Relaxed structures: amorphous Y74Hf14Al12 oxide

A learned potential made each cell by melting and quenching, and DFT then relaxed it at 0 K.

A cell of the glass, with its volume free (Al5Hf5O61Y29), relaxed in r2SCAN+rVV10:
100
Lattice="11.1444 0 0 0 11.1444 0 0 0 11.1444" pbc="T T T"
Y 2.166 2.643 0.075
Y 1.19 10.545 0.107
O 7.922 1.094 0.208
O 9.998 6.748 0.547
Y 6.392 2.892 0.649
Y 8.231 5.425 0.584
O 3.226 9.688 0.67
O 10.61 0.987 0.799
O 4.515 7.239 0.83
O 7.314 7.461 0.923
O 8.82 9.651 0.86
Al 7.086 9.166 1.064
Al 9.055 0.249 1.234
O 3.955 3.962 1.179
Y 0.219 5.201 1.266
Y 4.781 0.055 1.351
O 2.637 1.009 1.443
O 2.328 5.956 1.605
O 0.69 9.008 1.59
O 1.326 3.406 2.14
O 9.663 4.027 2.065
Y 2.684 8.157 2.118
O 6.841 4.631 2.169
Y 10.003 8.12 2.309
O 6.103 1.628 2.496
Y 5.998 6.743 2.636
O 6.463 9.784 2.555
Y 10.672 2.162 2.929
Hf 2.952 4.431 2.897
O 9.042 0.542 2.976
Al 2.737 1.104 3.201
O 10.957 6.263 3.159
O 3.846 10.884 3.442
O 8.096 7.05 3.541
O 4.37 7.8 3.668
O 4.683 5.17 3.813
O 1.161 1.013 3.945
O 3.492 2.611 3.868
Y 5.927 3.34 3.914
Y 7.125 0.107 4.042
Y 9.12 4.991 4.036
O 2.024 8.633 4.367
O 10.485 8.722 4.356
O 2.156 5.148 4.686
O 10.23 3.056 4.94
Hf 3.944 9.356 4.891
Y 0.658 10.317 5.04
Y 0.681 6.906 5.071
O 7.497 4.154 5.181
Y 8.635 8.126 5.327
O 6.304 1.663 5.384
O 5.854 9.991 5.527
Y 3.881 6.168 5.723
O 9.874 6.271 5.798
Y 2.609 3.11 5.915
O 8.734 10.306 6.002
O 2.854 10.735 6.053
O 4.249 8.112 6.459
Al 10.701 2.716 6.611
Y 4.929 0.523 6.759
O 4.058 4.35 6.825
O 7.518 7.125 6.842
O 11.065 0.949 6.884
Y 7.576 2.794 6.917
O 0.304 9.412 7.042
O 0.968 3.613 7.132
O 1.721 6.772 7.119
Y 6.141 8.622 7.454
O 3.347 1.836 7.567
O 9.549 3.485 7.731
Y 8.903 5.663 7.686
Hf 9.628 10.538 7.771
Y 1.817 0.291 7.999
O 6.712 4.538 8.005
O 6.132 1.738 8.109
Hf 1.056 8.152 8.483
O 5.133 10.279 8.479
O 8.812 1.009 8.584
Y 4.743 3.309 8.7
O 8.066 9.514 8.684
Y 1.217 5.069 8.753
O 10.654 6.811 8.797
O 5.317 7.197 8.981
Al 6.375 5.827 9.18
O 2.275 9.621 9.208
O 10.76 9.597 9.495
Y 6.802 0.244 9.594
O 7.99 6.357 9.616
O 2.955 4.158 9.753
O 1.286 1.187 9.877
O 2.343 6.86 9.919
Y 9.768 2.357 10.14
Y 9.205 8.147 10.126
Y 4.189 8.789 10.062
O 5.538 4.854 10.41
O 0.282 3.946 10.501
O 8.145 3.628 10.6
O 5.043 1.592 10.704
Hf 3.716 5.655 11.072
O 5.986 9.869 11.051

A cell of the glass, with its volume free (Al4Hf6O60Y28), relaxed in r2SCAN+rVV10:
98
Lattice="11.0285 0 0 0 11.0285 0 0 0 11.0285" pbc="T T T"
Y 5.317 3.504 0.05
O 1.44 2.269 0.171
Hf 8.795 8.287 0.188
O 0.393 4.91 0.257
O 6.988 9.219 0.309
Al 9.434 0.174 0.51
Y 5.708 0.237 0.758
Y 10.568 2.944 0.834
O 7.341 4.422 0.847
O 3.352 3.907 0.904
O 4.374 7.667 0.964
Y 2.904 5.989 1.17
Hf 0.799 9.157 1.167
Y 6.362 6.587 1.325
O 9.758 9.687 1.392
O 5.929 2.15 1.713
O 1.071 7.132 1.684
O 1.545 11.026 1.669
O 9.587 1.285 1.805
Y 2.904 1.957 1.983
Y 10.166 5.982 1.989
O 8.462 7.37 2.047
O 4.622 10.931 2.62
O 5.564 5.168 2.748
O 9.557 4.049 2.771
O 0.922 2.551 2.868
Y 7.193 3.609 2.875
Y 4.125 8.829 2.925
O 6.033 7.881 3.106
O 0.851 8.923 3.249
Y 0.088 0.373 3.344
O 3.195 6.805 3.283
Al 1.501 7.218 3.586
O 0.608 5.63 3.875
Y 7.947 8.612 3.934
O 3.733 2.307 4.146
Hf 10.933 3.6 4.273
O 9.502 10.225 4.283
Y 5.341 0.777 4.629
Y 5.235 6.391 4.61
O 7.243 2.104 4.705
O 9.535 7.392 4.843
O 7.226 4.876 4.937
O 10.44 1.783 5.073
O 4.461 8.644 5.089
O 6.931 10.314 5.118
O 1.55 10.624 5.202
O 1.713 7.664 5.364
Y 10.907 8.962 5.443
O 1.474 3.549 5.625
Y 8.616 0.562 5.805
O 6.94 7.535 5.813
Hf 3.429 3.213 5.88
O 10.076 4.492 6.035
O 3.745 5.215 6.173
Hf 7.072 3.458 6.303
Y 1.19 5.773 6.253
Y 8.597 6.242 6.404
O 5.34 2.58 6.474
Y 2.916 9.314 6.45
O 4.58 10.892 6.596
Y 1.016 1.05 6.714
Y 5.988 9.223 6.807
O 10.231 10.602 6.907
O 2.955 1.932 7.314
O 8.553 2.46 7.344
O 11.02 7.605 7.528
O 6.79 5.024 7.616
O 4.348 7.909 7.842
Hf 10.273 3.574 7.961
O 7.414 0.214 8.075
O 0.943 4.822 8.216
O 1.733 10.366 8.169
Y 4.676 5.649 8.301
Y 4.839 1.344 8.37
O 9.413 5.367 8.412
O 0.573 2.227 8.55
Y 10.658 9.521 8.678
Al 8.03 1.695 9.072
O 4.13 3.679 9.054
O 8.468 8.903 9.204
O 6.544 2.575 9.398
O 5.431 10.166 9.451
Y 0.049 6.352 9.573
Al 7.222 10.114 9.57
O 9.246 2.933 9.768
Y 2.134 3.802 9.811
Y 7.783 4.818 9.756
O 2.764 6.26 9.919
Y 3.962 8.346 9.981
Y 1.859 0.432 10.178
O 5.769 5.831 10.229
O 10.727 11.019 10.369
O 7.965 0.477 10.552
O 10.809 8.274 10.576
O 4.038 1.239 10.715
O 9.044 6.351 10.821
O 2.305 9.355 10.851

A cell of the glass, with its volume free (Al5Hf5O61Y29), relaxed in r2SCAN+rVV10:
100
Lattice="11.0447 0 0 0 11.0447 0 0 0 11.0447" pbc="T T T"
Al 8.686 10.985 0.03
O 4.239 6.475 0.075
Y 7.966 7.377 0.115
Y 1.541 2.282 0.322
O 10.769 6.669 0.442
O 8.535 5.183 0.532
O 9.011 9.312 0.493
O 2.406 4.54 0.714
Y 7.699 3.077 0.765
O 3.745 10.442 1.031
Y 4.456 8.436 1.135
Y 0.027 8.861 1.185
O 2.174 8.024 1.449
O 8.815 0.934 1.504
O 0.073 3.257 1.646
O 5.738 4.176 1.717
O 6.075 1.382 1.812
O 0.525 0.358 1.866
O 7.143 7.303 2.123
O 2.929 2.099 2.212
Y 9.948 5.114 2.216
O 8.725 3.167 2.798
Hf 10.311 1.732 2.86
Y 2.005 4.11 2.867
Y 2.559 11.016 2.923
Y 7.37 0.294 3.135
Y 4.941 2.641 3.166
Y 5.697 5.925 3.162
O 4.542 7.976 3.208
O 10.241 8.261 3.196
O 0.763 5.832 3.284
O 3.593 5.339 3.713
Y 2.478 7.274 3.784
Y 8.257 7.664 4.022
O 8.9 5.434 4.129
O 9.141 0.985 4.331
O 0.278 3.338 4.328
O 1.548 9.414 4.34
O 4.233 10.737 4.387
O 5.867 4.162 4.455
O 7.365 9.63 4.508
O 6.407 1.601 4.611
O 1.195 0.938 4.683
Al 0.021 8.556 4.693
O 3.218 2.838 4.966
Y 7.851 3.332 4.977
O 6.47 6.947 5.098
Al 1.496 2.541 5.332
Y 5.283 8.802 5.285
Y 10.717 5.455 5.364
O 0.853 7.263 5.592
O 3.6 7.41 5.797
O 10.34 9.672 5.812
Y 4.791 0.979 6.034
Y 4.271 4.635 5.971
O 9.299 7.24 6.118
Hf 1.168 10.611 6.159
Y 8.39 10.877 6.187
O 1.868 5.046 6.449
O 7.075 4.533 6.717
O 6.173 10.555 6.839
O 8.229 1.943 6.999
O 1.111 2.661 7.039
O 2.836 0.277 7.132
Y 7.509 6.524 7.133
Hf 2.299 6.991 7.247
O 4.69 2.778 7.412
O 10.211 4.456 7.378
O 1.53 8.953 7.38
O 10.928 0.177 7.697
O 5.881 8.006 7.733
Al 0.901 4.432 7.83
O 3.863 5.697 7.948
Y 10.232 8.351 7.895
O 8.426 9.618 8.076
Y 10.02 2.271 8.193
Y 2.792 2.12 8.399
Y 6.8 3.239 8.398
O 0.84 6.157 8.65
Hf 6.492 9.778 8.746
O 8.851 6.915 9.014
Y 2.7 9.878 9.053
Hf 4.968 6.88 9.2
O 3.058 7.771 9.192
O 4.684 10.686 9.154
O 0.853 3.533 9.406
O 6.186 5.34 9.378
Al 0.09 10.92 9.444
O 8.718 3.329 9.61
O 1.626 0.667 9.757
Y 9.917 5.185 9.772
O 0.407 9.273 9.9
O 9.846 0.793 10.066
O 6.083 8.354 10.342
O 7.108 11.022 10.302
O 3.523 2.402 10.389
O 6.094 2.726 10.386
Y 1.891 6.47 10.855
Y 5.069 0.847 10.987
Y 4.596 4.265 10.96

A cell of the glass, with its volume free (Al4Hf6O60Y28), relaxed in r2SCAN+rVV10:
98
Lattice="11.0736 0 0 0 11.0736 0 0 0 11.0736" pbc="T T T"
Y 8.896 2.878 0.138
O 10.168 1.013 0.283
Hf 5.836 1.278 0.329
Y 2.744 10.312 0.285
O 6.012 5.791 0.46
O 4.526 2.759 0.776
Al 2.767 2.6 0.928
Y 0.748 4.884 0.878
Y 8.183 6.565 0.935
Y 4.043 7.081 1.138
O 4.545 0.058 1.277
O 7.265 11.03 1.313
O 1.929 1.089 1.383
O 7.125 2.563 1.524
Al 7.045 9.312 1.51
O 10.277 6.299 1.683
O 10.373 3.373 1.786
O 2.051 6.316 1.987
O 2.819 8.872 1.952
Y 5.791 4.247 2.14
Y 0.738 8.093 2.087
O 5.599 8.513 2.06
O 2.391 3.736 2.227
O 10.55 9.993 2.192
Y 11.071 1.232 2.401
O 8.174 8.506 2.6
O 7.595 5.511 2.796
O 4.579 5.895 3.058
Y 4.218 10.035 3.196
Y 7.333 1.442 3.337
Y 9.699 4.806 3.405
Hf 2.657 5.205 3.639
O 9.172 0.425 3.81
Y 6.453 7.271 3.821
Hf 9.526 9.441 3.952
O 6.144 3.191 4.137
O 10.919 8.028 4.143
O 5.651 0.362 4.265
O 0.702 4.909 4.251
O 8.877 2.949 4.399
O 0.493 1.636 4.626
O 2.526 10.096 4.662
O 5.026 8.688 4.794
O 3.354 3.902 5.095
O 8.022 8.62 5.195
O 9.134 5.885 5.343
O 2.631 6.556 5.297
Y 4.726 2.158 5.474
Hf 9.633 1.509 5.695
O 10.483 10.336 5.676
Hf 1.306 0.045 5.845
Y 7.488 4.16 5.782
O 6.383 6.223 5.764
Y 0.279 6.532 5.758
Y 6.299 10.038 6.008
Y 1.461 3.279 6.177
Y 3.258 8.516 6.156
O 8.136 0.291 6.406
O 2.789 1.38 6.425
Y 4.289 5.308 6.722
Hf 8.06 7.041 6.685
O 5.521 0.829 6.979
O 8.655 2.778 7.035
O 5.703 3.613 7.015
O 0.179 4.758 6.962
O 0.102 1.443 7.158
O 1.865 9.861 7.344
O 10.11 7.605 7.51
O 4.767 9.389 7.554
Y 9.3 9.866 7.574
O 7.42 8.66 7.719
O 2.766 4.224 7.909
O 7.913 5.461 7.895
O 2.614 7.302 8.01
Y 3.726 0.19 8.114
Y 7.18 1.529 8.164
O 5.229 6.389 8.474
Y 9.941 4.873 8.624
Y 0.814 8.194 8.97
Al 3.86 7.14 9.233
O 10.712 10.168 9.155
O 8.08 10.833 9.261
Y 0.378 1.291 9.409
Y 6.24 9.33 9.407
Al 2.197 4.769 9.465
Y 6.468 4.863 9.532
O 10.24 3.039 9.561
O 5.395 0.303 9.688
O 2.368 0.546 9.7
O 0.656 5.725 9.756
O 6.88 2.685 10.003
O 4.173 8.521 10.309
O 3.271 5.898 10.361
O 8.534 5.028 10.536
O 1.924 3.397 10.616
O 0.777 8.802 11.042
O 7.67 8.596 11.059
Y 9.589 10.094 11.058

A cell of the glass, with its volume free (Al5Hf5O61Y29), relaxed in r2SCAN+rVV10:
100
Lattice="11.1073 0 0 0 11.1073 0 0 0 11.1073" pbc="T T T"
O 3.116 7.22 0.109
O 9.155 7.579 0.111
Y 0.021 6.715 0.23
Y 2.621 0.884 0.344
O 4.043 2.701 0.262
Y 8.865 3.16 0.254
Hf 2.647 4.344 0.314
O 8.589 1.019 0.516
O 4.274 10.334 0.536
Al 9.923 10.998 0.546
O 7.504 4.849 0.66
O 1.441 2.807 0.797
O 0.515 0.062 1.074
O 10.063 4.943 1.12
O 4.368 4.994 1.431
Y 7.99 8.532 1.542
O 5.984 7.54 1.643
O 6.014 0.999 1.82
O 1.593 5.351 1.829
Y 2.504 7.343 2.147
O 0.308 7.935 2.082
O 9.404 10.193 2.082
Y 0.272 3.693 2.408
Al 5.264 6.149 2.498
O 9.171 2.789 2.555
O 2.385 9.504 2.611
O 3.354 1.147 2.673
Y 4.878 2.79 2.67
Y 4.516 10.413 2.684
Y 7.957 0.935 2.844
Y 8.26 4.997 2.771
Hf 0.457 9.969 2.781
O 6.123 4.837 3.324
O 8.466 7.207 3.267
O 4.128 7.001 3.5
Y 10.653 6.897 3.942
O 6.485 10.162 4.057
O 9.954 4.784 4.198
O 0.591 0.24 4.276
O 6.434 2.195 4.271
O 1.121 3.024 4.359
O 10.633 9.065 4.481
Y 2.5 1.272 4.71
O 3.787 3.289 4.705
O 9.027 0.789 4.802
O 1.544 6.566 4.844
O 3.745 10.038 4.885
Y 10.203 2.632 5.204
Y 7.786 8.018 5.313
Al 5.395 9.856 5.423
Y 5.723 4.118 5.509
Y 3.413 7.672 5.459
Y 2.076 4.629 5.681
O 7.082 5.92 5.807
Hf 10.233 10.548 5.778
O 9.712 7.072 5.926
O 5.595 8.21 5.943
Y 7.12 0.961 6.063
O 8.323 9.975 6.334
O 8.3 3.036 6.42
O 4.129 5.688 6.457
O 10.981 4.035 6.696
Y 8.925 5.216 6.713
O 11.002 1.079 6.797
O 5.461 10.859 6.819
O 2.737 1.19 6.972
O 2.261 8.472 7.159
O 5.767 2.737 7.34
Y 0.268 7.456 7.274
O 1.543 5.625 7.647
O 10.579 9.543 7.627
Y 5.847 6.742 7.684
Al 1.22 1.196 7.918
Y 3.602 10.257 7.898
O 7.773 7.734 8.084
O 7.673 0.802 8.354
Hf 7.64 2.82 8.389
O 7.257 4.859 8.36
Y 3.895 2.58 8.484
O 10.072 5.961 8.611
Y 8.311 9.798 8.639
Hf 0.243 4.293 8.664
O 4.416 8.329 8.724
O 1.538 2.683 8.804
Y 2.757 6.785 9.074
O 1.524 10.959 9.069
Al 0.307 9.696 9.213
O 9.528 3.34 9.252
O 4.219 0.715 9.439
O 0.807 8.039 9.54
O 3.726 4.654 9.559
Y 8.183 6.332 9.803
O 5.985 6.537 9.954
O 10.005 10.2 10.115
O 6.8 2.696 10.242
O 1.217 5.214 10.226
Y 5.645 4.523 10.707
O 6.978 9.639 10.657
Y 6.102 0.594 10.771
Y 5.073 8.366 10.829
